Relaxed structures: P-62m SrAs(10-10) on Pm-3m BaSnO3(100)

2 cells of SrAs(10-10) on 6 of BaSnO3(100), with [1-210] along [010]; the film is strained by −0.2% and −0.9% in the plane and +0.4% along its normal. The learned potential PET-MAD placed the film on the substrate, for up to three pairs of terminations. DFT then relaxed up to 6 Å on each side of the interface, with the rest of the substrate held and the rest of the film rigid, and the same atoms of each slab alone.

The interface (48 As, 30 Ba, 90 O, 30 Sn and 48 Sr atoms), relaxed in r2SCAN+rVV10:
246
Lattice="8.2465 0 0 0 12.3698 0 0 0 60.48" pbc="T T F"
O 2.059 2.06 6.641
O 6.182 2.06 6.641
O 2.059 6.183 6.641
O 6.182 6.183 6.641
O 2.059 10.307 6.641
O 6.182 10.307 6.641
Ba 0.001 -0.001 6.765
Ba 4.125 -0.001 6.765
Ba 0.001 4.122 6.765
Ba 4.125 4.122 6.765
Ba 0.001 8.245 6.765
Ba 4.125 8.245 6.765
O 0 2.06 8.701
Sn 2.061 2.059 8.68
O 4.123 2.06 8.701
Sn 6.184 2.059 8.68
O 2.062 4.122 8.701
O 6.185 4.122 8.701
O 0 6.183 8.701
Sn 2.061 6.183 8.68
O 4.123 6.183 8.701
Sn 6.184 6.183 8.68
O 2.062 8.245 8.701
O 6.185 8.245 8.701
O 0 10.306 8.701
Sn 2.061 10.306 8.68
O 4.123 10.306 8.701
Sn 6.184 10.306 8.68
O 2.062 12.368 8.701
O 6.185 12.368 8.701
O 2.061 2.062 10.75
O 6.184 2.062 10.75
Ba 4.121 4.12 10.779
Ba 8.244 4.12 10.779
O 2.061 6.185 10.75
O 6.184 6.185 10.75
Ba 4.121 8.244 10.779
Ba 8.244 8.244 10.779
O 2.061 10.309 10.75
O 6.184 10.309 10.75
Ba 4.121 12.367 10.779
Ba 8.244 12.367 10.779
O 2.062 0 12.814
O 6.185 0 12.814
O 0 2.062 12.814
Sn 2.062 2.062 12.814
O 4.123 2.062 12.814
Sn 6.185 2.062 12.814
O 2.062 4.123 12.814
O 6.185 4.123 12.814
O 0 6.185 12.814
Sn 2.062 6.185 12.814
O 4.123 6.185 12.814
Sn 6.185 6.185 12.814
O 2.062 8.246 12.814
O 6.185 8.246 12.814
O 0 10.308 12.814
Sn 2.062 10.308 12.814
O 4.123 10.308 12.814
Sn 6.185 10.308 12.814
Ba 0 0 14.875
Ba 4.123 0 14.875
O 2.062 2.062 14.875
O 6.185 2.062 14.875
Ba 0 4.123 14.875
Ba 4.123 4.123 14.875
O 2.062 6.185 14.875
O 6.185 6.185 14.875
Ba 0 8.246 14.875
Ba 4.123 8.246 14.875
O 2.062 10.308 14.875
O 6.185 10.308 14.875
O 2.062 0 16.937
O 6.185 0 16.937
O 0 2.062 16.937
Sn 2.062 2.062 16.937
O 4.123 2.062 16.937
Sn 6.185 2.062 16.937
O 2.062 4.123 16.937
O 6.185 4.123 16.937
O 0 6.185 16.937
Sn 2.062 6.185 16.937
O 4.123 6.185 16.937
Sn 6.185 6.185 16.937
O 2.062 8.246 16.937
O 6.185 8.246 16.937
O 0 10.308 16.937
Sn 2.062 10.308 16.937
O 4.123 10.308 16.937
Sn 6.185 10.308 16.937
Ba 0 0 18.999
Ba 4.123 0 18.999
O 2.062 2.062 18.999
O 6.185 2.062 18.999
Ba 0 4.123 18.999
Ba 4.123 4.123 18.999
O 2.062 6.185 18.999
O 6.185 6.185 18.999
Ba 0 8.246 18.999
Ba 4.123 8.246 18.999
O 2.062 10.308 18.999
O 6.185 10.308 18.999
Sn 2.067 2.056 21.029
O 4.123 2.075 21.033
O 2.04 4.123 21.027
Sn 2.064 6.182 21.048
O 4.119 6.177 21.017
O 0.003 10.313 21.03
Sn 6.179 2.049 21.064
O 8.246 2.038 21.068
O 6.205 4.124 21.105
O 0 6.205 21.104
Sn 6.178 6.193 21.066
O 2.067 8.249 21.095
O 6.181 8.263 21.051
Sn 2.057 10.312 21.08
Sn 6.194 10.309 21.077
O 2.086 12.364 21.089
O 6.162 12.35 21.054
O 4.125 10.3 21.162
Ba 8.202 0.015 23.096
O 6.144 1.927 23.115
O 2.097 2.096 23.067
Ba 4.141 4.113 23.061
Ba 8.234 4.101 23.086
O 2.141 6.169 23.126
O 6.096 6.338 23.123
Ba 4.157 8.239 23.096
Ba 8.207 8.252 23.094
Ba 4.186 0.001 23.171
O 1.935 10.284 23.181
O 6.32 10.286 23.213
O 6.185 4.108 24.68
O 8.225 6.351 25.044
O 4.149 10.163 25.015
O 0.024 1.962 25.126
Sn 2.067 2.065 25.063
O 1.931 0.033 25.248
O 4.087 2.185 25.228
Sn 6.164 2.156 25.241
Sn 6.194 6.041 25.222
Sn 2.019 6.112 25.152
Sn 2.11 10.363 25.228
O 6.324 0.04 25.268
Sn 6.17 10.356 25.343
O 2.039 4.072 25.409
O 4.116 6.165 25.415
O 6.185 8.22 25.491
O 2.04 8.277 25.503
O 0.035 10.289 25.681
Sr 0.026 0.203 26.922
Sr 0.01 8.033 26.924
Sr 4.052 8.213 26.904
Sr 3.584 4.029 27.352
As 6.341 2.856 27.84
As 3.566 11.463 27.765
As 6.411 5.38 27.852
As 5.853 10.438 28.166
As 2.265 8.194 29.744
As 2.254 11.947 29.793
Sr 5.198 0.838 29.892
As 2.341 2.052 29.864
Sr 8.175 3.955 29.962
As 2.426 5.712 29.97
Sr 8.111 10.066 30.131
Sr 5.175 6.98 30.181
Sr 3.663 3.892 32.173
Sr 3.663 10.077 32.173
As 6.521 2.618 32.331
As 6.487 5.178 32.334
As 6.521 8.803 32.331
As 6.487 11.363 32.334
Sr 0.921 0.802 32.48
Sr 0.921 6.987 32.48
Sr 5.043 0.8 34.579
Sr 5.043 6.985 34.579
As 2.397 2.619 34.726
As 2.363 5.179 34.723
As 2.397 8.804 34.726
As 2.363 11.364 34.723
Sr 7.786 3.894 34.883
Sr 7.786 10.079 34.883
Sr 1.177 0.81 37.123
As 6.488 2.053 37.12
Sr 3.928 3.908 37.122
As 6.51 5.747 37.121
Sr 1.177 6.995 37.123
As 6.488 8.238 37.12
Sr 3.928 10.093 37.122
As 6.51 11.931 37.121
Sr 7.786 3.892 39.358
Sr 7.786 10.077 39.358
As 2.398 2.618 39.516
As 2.364 5.178 39.52
As 2.398 8.803 39.516
As 2.364 11.363 39.52
Sr 5.044 0.802 39.666
Sr 5.044 6.987 39.666
Sr 0.92 0.8 41.764
Sr 0.92 6.985 41.764
As 6.52 2.619 41.911
As 6.486 5.179 41.909
As 6.52 8.804 41.911
As 6.486 11.364 41.909
Sr 3.663 3.894 42.069
Sr 3.663 10.079 42.069
Sr 5.3 0.81 44.308
As 2.364 2.053 44.306
Sr 8.052 3.908 44.307
As 2.387 5.747 44.307
Sr 5.3 6.995 44.308
As 2.364 8.238 44.306
Sr 8.052 10.093 44.307
As 2.387 11.931 44.307
Sr 3.663 3.892 46.544
Sr 3.663 10.077 46.544
As 6.521 2.618 46.702
As 6.487 5.178 46.705
As 6.521 8.803 46.702
As 6.487 11.363 46.705
Sr 0.921 0.802 46.852
Sr 0.921 6.987 46.852
Sr 5.043 0.8 48.95
Sr 5.043 6.985 48.95
As 2.397 2.619 49.097
As 2.363 5.179 49.094
As 2.397 8.804 49.097
As 2.363 11.364 49.094
Sr 7.786 3.894 49.254
Sr 7.786 10.079 49.254
Sr 3.951 3.902 51.421
Sr 3.951 10.087 51.421
Sr 1.207 0.807 51.489
Sr 1.207 6.992 51.489
As 6.518 2.062 51.577
As 6.514 5.737 51.573
As 6.518 8.247 51.577
As 6.514 11.922 51.573
Sr 7.976 3.903 53.648
Sr 7.976 10.088 53.648
As 2.417 2.653 53.785
As 2.417 5.145 53.795
As 2.417 8.838 53.785
As 2.417 11.33 53.795
Sr 4.734 0.807 53.88
Sr 4.734 6.992 53.88

The strained slab of P-62m SrAs(10-10) alone (48 As and 48 Sr atoms), relaxed in r2SCAN+rVV10:
96
Lattice="8.2465 0 0 0 12.3698 0 0 0 40.32" pbc="T T F"
Sr 0.574 0.792 6.995
As 6.503 2.624 7.039
As 6.503 5.145 7.031
Sr 0.574 6.977 6.995
As 6.503 8.809 7.039
As 6.503 11.33 7.031
Sr 3.847 3.884 7.255
Sr 3.847 10.069 7.255
As 2.354 2.04 9.313
As 2.354 5.726 9.315
As 2.354 8.225 9.313
As 2.354 11.911 9.315
Sr 5.317 0.791 9.355
Sr 8.01 3.886 9.414
Sr 5.317 6.976 9.355
Sr 8.01 10.071 9.413
Sr 3.629 3.876 11.618
Sr 3.629 10.061 11.618
As 6.487 2.602 11.777
As 6.453 5.162 11.78
As 6.487 8.787 11.777
As 6.453 11.347 11.78
Sr 0.887 0.786 11.926
Sr 0.887 6.971 11.926
Sr 5.009 0.785 14.024
Sr 5.009 6.97 14.024
As 2.363 2.603 14.172
As 2.329 5.163 14.169
As 2.363 8.788 14.172
As 2.329 11.348 14.169
Sr 7.752 3.878 14.329
Sr 7.752 10.063 14.329
Sr 1.143 0.794 16.569
As 6.454 2.037 16.566
Sr 3.894 3.892 16.567
As 6.476 5.731 16.567
Sr 1.143 6.979 16.569
As 6.454 8.222 16.566
Sr 3.894 10.077 16.567
As 6.476 11.915 16.567
Sr 7.752 3.876 18.804
Sr 7.752 10.061 18.804
As 2.364 2.602 18.962
As 2.33 5.162 18.965
As 2.364 8.787 18.962
As 2.33 11.347 18.965
Sr 5.01 0.786 19.112
Sr 5.01 6.971 19.112
Sr 0.886 0.785 21.21
Sr 0.886 6.97 21.21
As 6.487 2.603 21.357
As 6.452 5.163 21.355
As 6.487 8.788 21.357
As 6.452 11.348 21.355
Sr 3.629 3.878 21.515
Sr 3.629 10.063 21.515
Sr 5.266 0.794 23.754
As 2.33 2.037 23.751
Sr 8.018 3.892 23.753
As 2.353 5.731 23.752
Sr 5.266 6.979 23.754
As 2.33 8.222 23.751
Sr 8.018 10.077 23.753
As 2.353 11.915 23.752
Sr 3.629 3.876 25.989
Sr 3.629 10.061 25.989
As 6.487 2.602 26.148
As 6.487 8.787 26.148
As 6.453 5.162 26.151
As 6.453 11.347 26.151
Sr 0.887 0.786 26.297
Sr 0.887 6.971 26.297
Sr 5.009 0.785 28.395
Sr 5.009 6.97 28.395
As 2.363 2.603 28.543
As 2.329 5.163 28.54
As 2.363 8.788 28.543
As 2.329 11.348 28.54
Sr 7.752 3.878 28.7
Sr 7.752 10.063 28.7
Sr 1.173 0.791 30.934
Sr 3.917 3.886 30.867
Sr 1.173 6.976 30.934
Sr 3.917 10.071 30.867
As 6.484 2.046 31.022
As 6.481 5.721 31.018
As 6.484 8.231 31.022
As 6.481 11.906 31.018
Sr 7.942 3.887 33.094
Sr 7.942 10.072 33.094
As 2.384 2.638 33.231
As 2.383 5.129 33.241
As 2.384 8.822 33.231
As 2.383 11.314 33.241
Sr 4.7 0.791 33.326
Sr 4.7 6.976 33.326

The interface (48 As, 30 Ba, 90 O, 30 Sn and 48 Sr atoms), relaxed in r2SCAN+rVV10:
246
Lattice="8.2465 0 0 0 12.3698 0 0 0 61.44" pbc="T T F"
Sn 2.06 2.06 6.991
O 4.122 2.059 6.973
Sn 6.183 2.06 6.991
O 8.245 2.059 6.973
O 2.064 4.122 6.973
O 6.187 4.122 6.973
Sn 2.06 6.184 6.991
O 4.122 6.182 6.973
Sn 6.183 6.184 6.991
O 8.245 6.182 6.973
O 2.064 8.245 6.973
O 6.187 8.245 6.973
Sn 2.06 10.307 6.991
O 4.122 10.306 6.973
Sn 6.183 10.307 6.991
O 8.245 10.306 6.973
O 2.064 12.368 6.973
O 6.187 12.368 6.973
O 2.062 2.061 9.018
O 6.185 2.061 9.018
Ba 4.122 4.12 8.964
Ba 8.245 4.12 8.964
O 2.062 6.184 9.018
O 6.185 6.184 9.018
Ba 4.122 8.243 8.964
Ba 8.245 8.243 8.964
O 2.062 10.307 9.018
O 6.185 10.307 9.018
Ba 4.122 12.366 8.964
Ba 8.245 12.366 8.964
O 0.001 2.061 11.074
Sn 2.062 2.06 11.079
O 4.124 2.061 11.074
Sn 6.186 2.06 11.079
O 2.064 4.122 11.074
O 6.187 4.122 11.074
O 0.001 6.185 11.074
Sn 2.062 6.183 11.079
O 4.124 6.185 11.074
Sn 6.186 6.183 11.079
O 2.064 8.245 11.074
O 6.187 8.245 11.074
O 0.001 10.308 11.074
Sn 2.062 10.306 11.079
O 4.124 10.308 11.074
Sn 6.186 10.306 11.079
O 2.064 12.368 11.074
O 6.187 12.368 11.074
Ba 0 0 13.134
Ba 4.123 0 13.134
O 2.062 2.062 13.134
O 6.185 2.062 13.134
Ba 0 4.123 13.134
Ba 4.123 4.123 13.134
O 2.062 6.185 13.134
O 6.185 6.185 13.134
Ba 0 8.246 13.134
Ba 4.123 8.246 13.134
O 2.062 10.308 13.134
O 6.185 10.308 13.134
O 2.062 0 15.196
O 6.185 0 15.196
O 0 2.062 15.196
Sn 2.062 2.062 15.196
O 4.123 2.062 15.196
Sn 6.185 2.062 15.196
O 2.062 4.123 15.196
O 6.185 4.123 15.196
O 0 6.185 15.196
Sn 2.062 6.185 15.196
O 4.123 6.185 15.196
Sn 6.185 6.185 15.196
O 2.062 8.246 15.196
O 6.185 8.246 15.196
O 0 10.308 15.196
Sn 2.062 10.308 15.196
O 4.123 10.308 15.196
Sn 6.185 10.308 15.196
Ba 0 0 17.257
Ba 4.123 0 17.257
O 2.062 2.062 17.257
O 6.185 2.062 17.257
Ba 0 4.123 17.257
Ba 4.123 4.123 17.257
O 2.062 6.185 17.257
O 6.185 6.185 17.257
Ba 0 8.246 17.257
Ba 4.123 8.246 17.257
O 2.062 10.308 17.257
O 6.185 10.308 17.257
O 2.062 0 19.319
O 6.185 0 19.319
O 0 2.062 19.319
Sn 2.062 2.062 19.319
O 4.123 2.062 19.319
Sn 6.185 2.062 19.319
O 2.062 4.123 19.319
O 6.185 4.123 19.319
O 0 6.185 19.319
Sn 2.062 6.185 19.319
O 4.123 6.185 19.319
Sn 6.185 6.185 19.319
O 2.062 8.246 19.319
O 6.185 8.246 19.319
O 0 10.308 19.319
Sn 2.062 10.308 19.319
O 4.123 10.308 19.319
Sn 6.185 10.308 19.319
Ba 0.006 4.129 21.326
Ba 8.241 8.239 21.332
Ba 0.002 12.363 21.327
Ba 4.125 12.363 21.345
O 6.148 2.045 21.374
O 2.109 2.075 21.379
Ba 4.124 4.13 21.353
O 2.105 6.147 21.388
O 6.146 6.227 21.391
Ba 4.131 8.239 21.36
O 2.097 10.329 21.379
O 6.15 10.267 21.387
O 0.03 2.061 23.312
O 6.193 4.12 23.344
O 8.244 6.181 23.33
O 2.055 8.242 23.346
O 8.23 10.294 23.334
Sn 2.071 2.052 23.45
Sn 6.185 2.063 23.423
Sn 2.067 10.294 23.439
O 2.055 12.368 23.42
O 6.195 12.36 23.39
O 4.108 2.062 23.509
O 2.07 4.12 23.485
Sn 2.066 6.198 23.462
O 4.136 6.176 23.536
Sn 6.192 6.157 23.479
O 6.19 8.23 23.546
O 4.142 10.296 23.502
Sn 6.185 10.307 23.466
Ba 0.002 0.015 25.224
Ba 0.032 4.074 25.211
Ba 0.006 8.253 25.241
Ba 4.12 0.001 25.38
O 6.343 2.091 25.415
Ba 4.113 4.117 25.441
O 1.898 6.307 25.505
Ba 4.104 8.228 25.462
O 1.928 10.244 25.45
O 1.913 2.011 25.579
O 6.383 5.985 25.566
O 6.346 10.406 25.573
Sr 6.614 5.05 28.085
Sr 6.558 10.81 28.06
Sr 1.694 1.803 28.151
As 4.352 0.486 28.532
As 4.396 2.995 28.502
As 4.216 6.61 28.526
Sr 1.569 7.764 28.463
As 4.196 9.109 28.562
As 0.203 3.544 30.448
As 0.149 9.711 30.516
As 0.186 12.218 30.455
As 0.145 6.032 30.588
Sr 5.954 1.708 30.741
Sr 3.087 4.751 30.712
Sr 3.057 11.011 30.679
Sr 5.874 7.889 30.765
Sr 1.453 1.689 32.881
Sr 1.453 7.874 32.881
As 4.311 0.414 33.039
As 4.277 2.975 33.043
As 4.311 6.599 33.039
As 4.277 9.16 33.043
Sr 6.957 4.784 33.189
Sr 6.957 10.969 33.189
Sr 2.833 4.782 35.287
Sr 2.833 10.967 35.287
As 0.187 0.415 35.434
As 0.153 2.975 35.432
As 0.187 6.6 35.434
As 0.153 9.16 35.432
Sr 5.576 1.691 35.592
Sr 5.576 7.876 35.592
Sr 1.718 1.705 37.83
As 4.3 3.543 37.83
Sr 7.213 4.791 37.831
As 4.278 6.034 37.829
Sr 1.718 7.889 37.83
As 4.3 9.728 37.83
Sr 7.213 10.976 37.831
As 4.278 12.219 37.829
Sr 5.576 1.689 40.067
Sr 5.576 7.874 40.067
As 0.188 0.414 40.225
As 0.154 2.975 40.228
As 0.188 6.599 40.225
As 0.154 9.16 40.228
Sr 2.834 4.784 40.375
Sr 2.834 10.969 40.375
Sr 6.957 4.782 42.473
Sr 6.957 10.967 42.473
As 4.31 0.415 42.62
As 4.276 2.975 42.617
As 4.31 6.6 42.62
As 4.276 9.16 42.617
Sr 1.453 1.691 42.777
Sr 1.453 7.876 42.777
Sr 5.842 1.705 45.016
As 0.177 3.543 45.015
Sr 3.09 4.791 45.017
As 0.154 6.034 45.014
Sr 5.842 7.889 45.016
As 0.177 9.728 45.015
Sr 3.09 10.976 45.017
As 0.154 12.219 45.014
Sr 1.453 1.689 47.252
Sr 1.453 7.874 47.252
As 4.311 0.414 47.41
As 4.277 2.975 47.414
As 4.311 6.599 47.41
As 4.277 9.16 47.414
Sr 6.957 4.784 47.56
Sr 6.957 10.969 47.56
Sr 2.833 4.782 49.658
Sr 2.833 10.967 49.658
As 0.187 0.415 49.806
As 0.153 2.975 49.803
As 0.187 6.6 49.806
As 0.153 9.16 49.803
Sr 5.576 1.691 49.963
Sr 5.576 7.876 49.963
Sr 1.742 1.699 52.13
Sr 1.742 7.884 52.13
Sr 7.243 4.788 52.197
Sr 7.243 10.973 52.197
As 4.304 3.534 52.281
As 4.308 6.044 52.285
As 4.304 9.719 52.281
As 4.308 12.229 52.285
Sr 5.766 1.699 54.357
Sr 5.766 7.884 54.357
As 0.207 0.45 54.494
As 0.207 2.942 54.504
As 0.207 6.635 54.494
As 0.207 9.127 54.504
Sr 2.524 4.789 54.589
Sr 2.524 10.973 54.589
